Relaxed surfaces of NaMgH2C6O7 (P21/c)

Miller indices refer to the conventional cell with roughly a = 8.6 Å, b = 10.6 Å, c = 9.0 Å, beta = 119.2°. A slab's termination, or an adsorbate's site, needn't be the most stable one. Unless it was free, the lattice is the bulk crystal's, which may come from another functional.

A (010) slab (24 C, 8 H, 4 Mg, 4 Na and 28 O atoms), relaxed in r2SCAN:
68
Lattice="8.5933 0 0 4.2387 7.884 0 0 0 25.8131" pbc="T T F"
H 3.395 2.865 7.134
H 1.952 3.378 7.629
O 2.676 2.694 7.742
O 9.256 4.286 7.804
O 7.973 1.202 8.157
Na 11.658 6.953 8.712
C 9.045 4.811 8.914
C 8.286 2.023 9.026
O 4.647 1.026 9.145
Mg 2.689 1.571 9.396
C 7.323 3.094 9.485
O 9.829 5.641 9.471
C 7.753 4.421 9.606
O 9.36 2.021 9.722
C 5.656 1.272 9.835
O 6.545 7.581 9.854
C 6.081 2.702 9.982
C 6.933 5.334 10.27
O 6.379 0.406 10.414
C 7.275 6.775 10.477
C 5.274 3.62 10.659
C 5.687 4.944 10.772
O 3.642 6.13 10.867
O 3.138 2.556 11.051
Mg 10.134 6.454 11.305
O 8.174 7.087 11.303
C 4.769 5.954 11.431
C 4.123 3.177 11.519
H 10.2 3.842 11.627
Na 8.259 0.783 11.945
O 9.9 4.6 12.151
O 5.171 6.554 12.448
H 3.572 0.361 12.683
O 4.245 3.47 12.736
O 10.661 7.412 13.025
H 9.988 4.303 13.077
O 7.349 2.612 13.312
O 3.484 0.658 13.609
Na 6.081 4.725 13.815
H 8.023 7.784 14.133
C 10.539 7.119 14.241
C 6.946 2.012 14.329
Mg 3.718 2.512 14.455
O 1.758 3.145 14.457
O 9.554 6.498 14.709
O 5.819 2.188 14.893
C 7.864 1.002 14.988
C 11.69 7.562 15.101
C 9.453 2.833 15.283
O 4.202 4.348 15.346
C 9.11 1.392 15.49
C 3.904 6.644 15.778
O 8.723 3.639 15.906
C 3.479 5.214 15.925
O 7.182 5.963 16.038
C 1.337 0.479 16.154
O 3.413 1.699 16.289
C 5.145 7.036 16.275
Mg 9.105 5.513 16.364
O 11.063 4.968 16.615
C 6.109 5.965 16.734
C 2.629 0.869 16.846
Na 5.242 3.011 17.048
O 5.796 5.144 17.603
O 2.84 0.344 17.956
O 9.092 6.636 18.018
H 8.368 7.32 18.131
H 9.811 6.807 18.627

A (011) slab (48 C, 16 H, 8 Mg, 8 Na and 56 O atoms), relaxed in r2SCAN:
136
Lattice="8.5933 0 0 4.2387 13.2687 0 0 0 27.9366" pbc="T T F"
O 7.539 11.961 7.425
O 6.064 9.095 7.633
O 4.248 10.4 7.784
O 8.697 1.911 7.95
Na 1.556 0.123 8.1
C 5.367 9.939 8.198
C 8.016 11.3 8.347
O 9.186 10.77 8.401
Mg 11.122 10.797 8.617
C 7.842 2.312 8.742
O 6.691 1.763 8.897
O 5.999 6.096 9.024
Na 7.357 7.906 9.038
H 7.032 0.174 9.06
O 5.182 4.044 9.152
C 6.097 4.881 9.333
O 11.543 12.558 9.429
H 4.303 6.357 9.544
C 5.886 10.498 9.519
O 2.908 2.52 9.62
C 7.15 11.114 9.585
Mg 4.891 2.167 9.72
C 8.203 3.417 9.719
H 3.268 5.294 9.836
O 4.539 0.202 9.885
C 7.378 4.503 10.045
C 1.79 2.149 10.074
O 3.491 6.203 10.08
O 11.471 9.623 10.172
O 1.42 0.976 10.301
H 11.181 12.579 10.336
C 9.425 3.275 10.392
C 5.136 10.366 10.694
C 3.943 9.447 10.834
C 7.605 11.671 10.787
C 8.81 12.574 10.755
C 7.768 5.395 11.052
C 9.803 4.165 11.401
O 7.17 7.676 11.402
C 6.828 6.48 11.526
H 10.208 9.593 11.564
O 9.767 12.419 11.565
O 5.223 2.586 11.674
C 8.984 5.247 11.716
O 4.096 8.542 11.686
C 5.583 10.952 11.879
C 6.815 11.597 11.935
H 4.846 3.43 11.975
O 5.772 6.075 12.108
Mg 3.718 6.56 12.131
C 2.366 3.788 12.29
Na 0.413 1.062 12.444
H 5.063 1.979 12.424
O 3.314 4.586 12.514
O 9.835 9.7 12.456
O 10.342 6.967 12.612
O 2.284 2.636 12.786
C 9.353 6.22 12.8
H 9.923 8.814 12.849
O 12.179 11.613 12.911
C 4.68 10.991 13.085
C 7.188 12.281 13.222
Mg 10.141 11.529 13.355
Na 6.058 8.403 13.481
O 6.441 13.225 13.583
O 7.758 2.778 13.779
O 8.618 6.237 13.823
O 8.175 11.858 13.874
O 4.657 1.41 14.062
O 4.214 7.032 14.114
O 5.074 10.491 14.158
O 6.391 0.043 14.353
Na 6.774 4.865 14.456
Mg 2.691 1.74 14.582
C 5.645 0.987 14.715
C 8.152 2.278 14.852
O 0.653 1.656 15.025
H 2.909 4.454 15.087
C 3.479 7.049 15.137
O 10.548 10.632 15.151
O 2.49 6.301 15.324
O 9.518 8.683 15.422
O 2.997 3.569 15.48
H 7.769 11.289 15.512
Na 12.419 12.207 15.493
C 10.466 9.48 15.647
Mg 9.114 6.709 15.806
O 7.06 7.194 15.829
C 6.017 1.672 16.002
H 7.986 9.838 15.962
C 7.249 2.317 16.058
C 3.848 8.022 16.221
O 8.736 4.726 16.25
O 7.609 10.682 16.263
O 3.065 0.849 16.372
H 2.624 3.676 16.372
C 6.004 6.789 16.41
O 5.662 5.593 16.534
C 3.029 9.104 16.536
C 5.064 7.874 16.884
C 5.227 1.597 17.149
C 8.889 3.822 17.103
C 4.022 0.695 17.181
C 7.696 2.903 17.243
C 3.407 9.993 17.545
H 1.651 0.69 17.6
O 11.412 12.293 17.636
O 1.361 3.646 17.765
O 9.341 7.066 17.857
C 5.454 8.765 17.892
C 11.042 11.12 17.862
H 9.564 7.974 18.101
O 8.293 13.067 18.051
C 4.629 9.852 18.217
Mg 7.941 11.101 18.217
O 9.924 10.749 18.317
C 5.682 2.154 18.351
C 6.946 2.77 18.418
H 8.529 6.911 18.392
O 1.289 0.711 18.508
C 6.735 8.387 18.604
O 7.65 9.225 18.785
Na 5.475 5.362 18.898
O 6.833 7.173 18.913
H 5.8 13.094 18.877
O 6.141 11.506 19.04
C 4.99 10.956 19.195
Mg 1.71 2.472 19.32
O 3.646 2.499 19.536
C 4.816 1.968 19.59
C 7.465 3.329 19.739
Na 11.276 13.145 19.837
O 4.135 11.358 19.987
O 8.584 2.869 20.153
O 6.768 4.174 20.303
O 5.293 1.308 20.511

A (100) slab (72 C, 24 H, 12 Mg, 12 Na and 84 O atoms), relaxed in r2SCAN with the first 68 atoms held:
204
Lattice="9.0067 0 0 0 10.6724 0 0 0 38.4745" pbc="T T F"
O 0.641 0.816 15.56
O 5.144 4.52 15.56
O 6.039 7.225 15.934
H 1.79 7.844 15.947
H 6.294 8.165 15.947
O 1.536 8.784 15.934
H 6.885 6.759 16.02
H 2.382 9.25 16.02
Mg 4.809 0.989 16.15
Mg 0.305 4.347 16.15
O 3.041 6.41 16.212
O 7.544 9.598 16.212
C 0.715 1.333 16.703
C 5.218 4.003 16.703
O 0.923 2.554 16.918
O 5.426 2.782 16.918
C 2.798 5.707 17.222
C 7.302 10.302 17.222
O 6.192 0.161 17.482
O 1.688 5.175 17.482
O 3.558 0.678 17.791
O 8.062 4.658 17.791
C 0.555 0.521 17.957
C 5.059 4.815 17.957
C 3.887 5.512 18.239
C 8.39 10.496 18.239
C 2.846 1.316 18.627
C 7.349 4.02 18.627
C 1.522 0.673 18.95
C 6.026 4.663 18.95
Na 5.599 1.713 19.216
O 3.175 2.357 19.231
O 7.678 2.979 19.231
Na 1.096 3.623 19.216
O 2.026 7.693 19.244
O 6.529 8.316 19.244
Na 8.608 7.049 19.259
Na 4.105 8.959 19.259
C 3.678 6.009 19.524
C 8.182 9.999 19.524
C 2.355 6.652 19.848
C 6.858 9.357 19.848
C 1.314 0.176 20.235
C 5.817 5.16 20.235
C 4.645 5.857 20.517
C 0.142 10.151 20.517
O 1.642 6.014 20.683
O 6.145 9.994 20.683
O 8.016 5.497 20.992
O 3.512 10.511 20.992
C 2.402 0.371 21.252
C 6.906 4.966 21.252
O 4.278 7.891 21.557
O 8.781 8.118 21.557
C 4.486 6.669 21.771
C 8.989 9.339 21.771
O 2.16 1.074 22.263
O 6.663 4.262 22.263
Mg 0.392 6.326 22.324
Mg 4.895 9.683 22.324
H 7.322 1.422 22.454
O 8.168 1.889 22.54
H 3.41 2.508 22.528
H 7.914 2.828 22.528
O 3.665 3.447 22.54
H 2.818 3.914 22.454
O 4.56 6.152 22.915
O 0.056 9.857 22.915
H 3.755 5.422 6.776
H 8.258 10.586 6.776
O 8.07 0.258 7.649
O 3.567 5.078 7.649
H 7.081 0.19 7.808
H 2.578 5.146 7.808
O 5.541 0.032 8.311
O 1.038 5.304 8.311
O 5.006 2.185 8.549
O 0.503 3.151 8.549
O 2.21 0.577 8.707
O 6.713 4.76 8.707
C 5.09 0.996 8.947
Mg 0.156 1.31 8.945
Mg 4.659 4.026 8.945
C 0.587 4.34 8.947
C 2.213 0.417 9.941
C 6.717 4.919 9.941
O 7.524 1.387 10.057
O 3.021 3.949 10.057
C 4.701 0.653 10.383
C 0.198 4.683 10.383
O 1.127 0.576 10.619
O 5.63 4.76 10.619
C 3.446 0.146 10.75
C 7.949 5.19 10.75
C 6.945 1.568 11.151
C 2.442 3.768 11.151
C 5.669 0.801 11.388
C 1.165 4.536 11.388
Na 3.723 7.205 11.803
O 6.157 7.505 11.787
O 1.653 8.503 11.787
Na 8.226 8.803 11.803
C 7.789 5.794 12.002
C 3.286 10.215 12.002
O 7.329 2.321 12.083
O 2.826 3.015 12.083
C 6.49 6.458 12.377
C 1.986 9.55 12.377
Na 0.63 1.714 12.64
Na 5.134 3.622 12.64
C 5.468 0.278 12.671
C 0.964 5.058 12.671
C 8.815 5.785 12.95
C 4.312 10.224 12.95
O 5.848 5.895 13.319
O 1.344 10.114 13.319
O 3.134 5.527 13.481
O 7.638 10.482 13.481
C 6.557 0.42 13.702
C 2.054 4.916 13.702
O 8.472 7.857 13.979
O 3.968 8.152 13.979
C 8.673 6.631 14.188
C 4.169 9.377 14.188
O 6.322 1.117 14.725
O 1.818 4.219 14.725
Mg 4.533 6.357 14.815
Mg 0.03 9.651 14.815
H 2.544 1.351 14.89
H 7.047 3.985 14.89
O 3.328 1.903 15.03
H 7.478 2.522 15.045
H 2.975 2.815 15.045
O 7.831 3.433 15.03
O 8.741 6.127 15.341
O 4.238 9.882 15.341
O 5.466 0.79 23.134
O 0.962 4.546 23.134
O 1.873 7.239 23.444
H 6.729 7.858 23.429
H 2.226 8.151 23.429
O 6.376 8.769 23.444
H 2.657 6.687 23.585
H 7.16 9.322 23.585
Mg 0.668 1.021 23.66
Mg 5.171 4.315 23.66
O 7.885 6.453 23.75
O 3.382 9.555 23.75
C 5.535 1.295 24.287
C 1.031 4.041 24.287
O 5.735 2.521 24.495
O 1.232 2.816 24.495
C 7.65 5.757 24.773
C 3.147 10.252 24.773
O 2.066 0.19 24.994
O 6.57 5.146 24.994
O 8.36 0.559 25.156
O 3.856 4.778 25.156
C 5.392 0.449 25.524
C 0.889 4.888 25.524
C 8.74 5.615 25.803
Na 4.57 7.051 25.835
Na 0.067 8.958 25.835
C 4.236 10.394 25.803
C 7.718 1.122 26.097
C 3.214 4.214 26.097
O 6.878 7.658 26.392
O 2.375 8.351 26.392
C 6.418 0.457 26.472
C 1.915 4.879 26.472
Na 1.477 1.869 26.671
O 8.051 2.169 26.687
O 3.547 3.167 26.687
Na 5.981 3.467 26.671
C 8.539 6.137 27.087
C 4.035 9.872 27.087
C 7.262 6.904 27.324
C 2.759 9.104 27.324
C 1.755 5.482 27.725
C 6.258 10.527 27.725
O 4.074 5.912 27.855
O 8.577 10.096 27.855
C 0.5 5.989 28.092
C 5.003 10.019 28.092
O 6.683 6.723 28.418
O 2.18 9.286 28.418
C 2.987 5.753 28.533
C 7.49 10.255 28.533
C 0.11 6.332 29.527
Mg 5.045 6.646 29.529
Mg 0.542 9.362 29.529
C 4.614 9.676 29.527
O 2.991 5.913 29.767
O 7.494 10.096 29.767
O 0.194 7.521 29.925
O 4.697 8.487 29.925
O 8.666 5.368 30.163
O 4.163 10.641 30.163
H 7.126 5.526 30.667
H 2.623 10.482 30.667
O 6.137 5.594 30.825
O 1.634 10.414 30.825
H 1.445 0.086 31.699
H 5.949 5.25 31.699

A (11-1) slab (48 C, 16 H, 8 Mg, 8 Na and 56 O atoms), relaxed in r2SCAN:
136
Lattice="8.9512 0 0 -4.0692 13.0838 0 0 0 29.1524" pbc="T T F"
H 0.483 11.434 7.405
O 1.359 4.21 8.007
Na 0.138 2.266 8.274
O 0.31 11.774 8.284
O 7.394 3.627 8.376
H 1.131 12.381 8.531
O 0.615 6.257 8.637
O 6.381 0.186 8.79
C 0.85 5.019 8.793
C 7.058 4.34 9.322
O 5.975 4.984 9.401
H -1.307 7.073 9.605
Mg -1.146 11.45 9.6
C 7.241 0.12 9.717
O -3.103 11.416 9.682
O 8.279 0.796 9.834
Na 1.899 7.367 10.131
O -2.039 7.463 10.112
C 0.455 4.558 10.19
O 3.306 5.603 10.321
C -0.909 4.433 10.49
H -1.704 8.275 10.527
Mg 5.221 6.294 10.556
C 2.906 12.103 10.724
O -0.544 12.901 10.708
C 2.899 4.524 10.84
O -0.806 9.943 10.833
C 5.367 11.458 10.851
O 3.624 3.553 11.126
O 4.214 7.919 11.114
C 3.902 11.196 11.075
C 1.589 11.879 11.14
C 0.631 13.039 11.146
C 1.434 4.442 11.181
O 5.118 0.992 11.703
C 3.551 10.023 11.745
C 1.23 10.669 11.733
C -1.286 4.321 11.83
C 4.53 8.892 11.855
C -0.194 10.223 11.914
O -2.915 11.648 11.9
H 2.157 0.507 12.097
C 2.225 9.752 12.065
O 5.6 5.412 12.303
O 1.042 7.714 12.311
C 6.255 4.331 12.356
C 1.051 4.303 12.518
O 5.543 8.939 12.581
O 2.217 1.282 12.675
Mg 3.968 2.394 12.715
C -0.306 4.237 12.826
C 1.843 8.518 12.841
O 5.853 3.297 12.941
O -0.67 10.085 13.058
Na 6.931 1.155 13.276
H 1.676 1.094 13.458
C 2.006 4.506 13.668
Mg -2.659 10.48 13.677
H 4.754 6.052 13.823
O 2.986 3.755 13.889
Na -0.324 6.799 13.996
O 2.325 8.439 14.009
C -0.768 3.988 14.232
O 1.403 12.531 14.317
O 1.715 5.493 14.402
O 4.615 1.511 14.484
O 4.523 6.604 14.597
H 5.151 7.343 14.579
H 3.8 10.068 14.574
O 4.428 10.807 14.556
O -0.546 2.816 14.668
O -1.403 4.88 14.835
O -1.715 11.918 14.75
C 4.837 0.339 14.921
O -2.325 8.972 15.144
Na 0.324 10.612 15.157
O 1.083 0.572 15.263
H 4.197 11.359 15.329
Mg 2.659 6.931 15.476
C -2.006 12.905 15.484
H 2.393 3.233 15.694
Na 6.089 3.172 15.876
O 0.67 7.326 16.094
O 7.168 1.03 16.212
C 4.376 0.09 16.327
C -1.843 8.893 16.311
Mg 0.102 1.933 16.438
O 1.852 3.045 16.477
C 3.019 0.024 16.635
O 3.408 8.472 16.571
O -1.042 9.696 16.842
O 3.351 11.999 16.849
C 2.696 13.079 16.796
H 1.912 3.82 17.056
C -2.225 7.658 17.087
C 0.194 7.188 17.238
C 5.356 0.006 17.323
O 2.915 5.762 17.252
C 4.421 8.519 17.297
O 7.902 3.335 17.45
C -1.23 6.742 17.419
C 5.4 7.388 17.407
O 0.445 0.774 18.027
C -0.631 4.372 18.006
C -1.589 5.532 18.012
O 4.737 9.492 18.039
C -1.434 12.969 17.971
C 5.049 6.215 18.077
C 3.584 5.953 18.301
O 0.806 7.468 18.319
C -2.899 12.887 18.313
O 0.544 4.509 18.444
C 6.045 5.308 18.428
H 1.704 9.135 18.626
Mg 3.73 11.117 18.597
C 0.909 12.978 18.662
O -3.306 11.808 18.831
O 2.039 9.948 19.04
Na -1.899 10.043 19.021
C -0.455 12.853 18.963
O 4.742 3.531 19.319
C 5.779 4.207 19.435
O 3.103 5.995 19.47
H 1.307 10.338 19.548
Mg 1.146 5.961 19.552
O 2.976 12.427 19.751
C 1.893 13.071 19.83
O 6.639 4.141 20.363
C -0.85 12.392 20.36
O -0.615 11.154 20.516
H -1.131 5.029 20.621
O 5.626 0.7 20.776
Na 3.931 2.061 20.878
O -0.31 5.637 20.868
O 2.71 0.117 21.145
H -0.483 5.977 21.748

A (11-1) slab (72 C, 24 H, 12 Mg, 12 Na and 84 O atoms), relaxed in r2SCAN:
204
Lattice="8.9512 0 0 -4.0692 13.0838 0 0 0 35.3262" pbc="T T F"
H 0.508 11.449 7.379
O 1.35 4.214 8.004
Na 0.145 2.262 8.267
O 0.335 11.787 8.259
O 7.386 3.603 8.382
H 1.16 12.381 8.512
O 0.588 6.25 8.646
O 6.428 0.174 8.776
C 0.837 5.013 8.796
C 7.054 4.32 9.327
O 5.976 4.974 9.401
H -1.303 7.039 9.606
Mg -1.125 11.451 9.572
C 7.282 0.11 9.709
O -3.078 11.42 9.701
O 8.317 0.789 9.834
Na 1.872 7.346 10.145
O -2.028 7.441 10.115
C 0.45 4.541 10.192
O 3.304 5.603 10.344
C -0.913 4.407 10.495
H -1.685 8.264 10.502
Mg 5.228 6.277 10.568
C 2.94 12.093 10.715
O -0.521 12.891 10.695
C 2.897 4.515 10.849
O -0.789 9.929 10.788
C -3.555 11.446 10.872
O 3.624 3.545 11.133
C 3.931 11.189 11.089
C 1.617 11.873 11.112
C 0.656 13.03 11.128
C 1.43 4.422 11.182
O 4.27 7.913 11.189
O 5.138 0.978 11.697
C 1.249 10.66 11.689
C -1.285 4.282 11.836
C 3.571 10.021 11.768
C 4.543 8.889 11.938
C -0.176 10.225 11.865
O -2.885 11.619 11.923
C 2.236 9.746 12.045
H 2.165 0.469 12.12
O 5.6 5.363 12.293
O 1.016 7.725 12.301
C 6.258 4.288 12.358
C 1.048 4.268 12.516
O 2.223 1.262 12.674
Mg 3.977 2.372 12.722
O 5.504 8.931 12.74
C -0.307 4.197 12.832
C 1.828 8.522 12.824
O 5.857 3.257 12.946
O -0.649 10.118 13.01
Na 6.948 1.159 13.274
H 1.681 1.098 13.459
C 2.004 4.484 13.662
Mg -2.583 10.492 13.725
H 4.724 5.965 13.764
O 2.981 3.727 13.896
O 2.303 8.453 13.993
Na -0.348 6.83 14.085
C -0.753 3.962 14.248
H 5.015 7.404 14.196
O 1.715 5.486 14.37
O 4.498 6.626 14.448
O 1.53 12.479 14.37
O 4.639 1.422 14.47
O -0.484 2.808 14.709
O 4.551 10.84 14.695
O -1.638 11.987 14.732
O -1.402 4.846 14.844
H 3.917 10.109 14.755
C 4.921 0.279 14.935
Na 0.366 10.511 15.147
O -1.981 9.095 15.191
O 1.123 0.574 15.382
Mg 2.68 6.952 15.407
H 4.393 11.373 15.495
C -1.936 12.927 15.517
H 2.455 3.197 15.692
Na 6.123 3.198 16.096
O 0.748 7.388 16.111
C 4.462 0.052 16.347
O 7.254 1.07 16.344
C -1.638 8.996 16.409
Mg 0.177 2.01 16.495
O 1.932 3.115 16.508
O 3.507 8.461 16.489
C 3.101 0.028 16.651
C 6.877 0.016 16.917
H 2.059 3.968 16.957
O 2.999 5.69 17.009
O -0.939 9.814 17.045
C -2.06 7.724 17.099
C 4.569 8.585 17.14
O 3.525 12.089 17.108
C 0.359 7.192 17.295
C 5.539 7.448 17.296
C 1.365 13.057 17.343
C -1.082 6.809 17.489
O -0.848 3.396 17.583
O 4.917 9.636 17.743
C 5.152 6.223 17.837
C -1.47 5.584 18.031
C 3.71 5.84 18.031
C -1.365 13.059 17.983
O 0.544 0.944 18.218
C -0.499 4.447 18.186
C 6.129 5.309 18.227
O 5.008 3.219 18.281
O 1.07 7.342 18.317
H 2.01 9.065 18.369
C -2.808 13.016 18.409
C 0.968 13.004 18.676
O 0.562 4.572 18.837
O 2.137 9.918 18.818
Mg 3.892 11.023 18.831
C 5.708 4.036 18.918
O -3.184 11.962 18.982
C -0.393 12.98 18.979
O 3.322 5.645 19.215
Na -2.054 9.834 19.23
H 1.614 9.836 19.634
C 6.006 0.106 19.809
H -0.324 1.659 19.831
Mg 1.39 6.08 19.919
O 2.947 12.458 19.944
O 6.051 3.937 20.136
Na 3.703 2.522 20.179
C -0.851 12.754 20.392
O 5.472 8.186 20.483
O 5.707 1.045 20.594
O -0.482 2.193 20.631
H 0.152 2.923 20.571
O 4.554 10.225 20.617
O -0.429 6.407 20.878
O -0.569 11.61 20.856
O 2.539 0.554 20.956
O 2.354 7.546 20.956
H -0.946 5.629 21.13
C 4.822 9.07 21.078
Na 4.417 6.203 21.242
O 1.766 4.579 21.333
O 1.088 9.306 21.43
Mg 6.652 2.54 21.601
H -0.655 7.068 21.562
C 2.065 8.549 21.664
H 2.388 11.934 21.868
Na -2.879 11.874 22.052
O 4.719 2.914 22.316
O -1.787 9.776 22.38
C 2.241 4.511 22.502
C 4.376 8.836 22.494
O 7.517 4.102 22.586
Mg 0.092 10.661 22.605
O 1.846 11.77 22.652
C 3.021 8.765 22.81
O 3.053 5.308 23.025
O -1.531 7.669 23.034
C -2.189 8.745 22.969
H 1.904 12.563 23.206
C 1.833 3.287 23.281
O 6.954 1.414 23.403
C -0.474 4.143 23.388
C 4.245 2.807 23.462
C 5.355 8.75 23.491
C 2.82 2.372 23.637
C 0.498 3.011 23.559
O -1.069 12.054 23.629
O -0.201 5.119 24.137
C 2.639 8.61 24.145
C 3.413 0.002 24.198
C 2.452 1.159 24.214
C 0.138 1.844 24.237
O 0.445 9.487 24.193
C 7.624 1.587 24.454
O 4.858 3.103 24.539
C 1.172 8.517 24.477
O 4.59 0.142 24.632
C 1.13 0.939 24.611
H 5.754 4.769 24.824
Mg -1.159 6.755 24.758
C 4.982 8.626 24.831
O 0.765 7.429 24.982
C 3.619 8.492 25.135
O 6.098 5.591 25.212
Na 2.197 5.687 25.181
O 4.704 12.243 25.492
O 7.147 1.613 25.625
C -3.213 12.923 25.617
H 5.372 5.994 25.72
Mg 5.194 1.581 25.754
O -1.907 8.059 25.926
C 5.967 8.713 25.999
C 3.232 8.019 26.53
O -2.359 12.858 26.551
O 3.481 6.782 26.68
H 2.909 0.651 26.814
O 5.635 9.429 26.944
O 3.735 1.246 27.067
Na 3.925 10.771 27.059
O 2.719 8.818 27.323
H 3.561 1.583 27.948
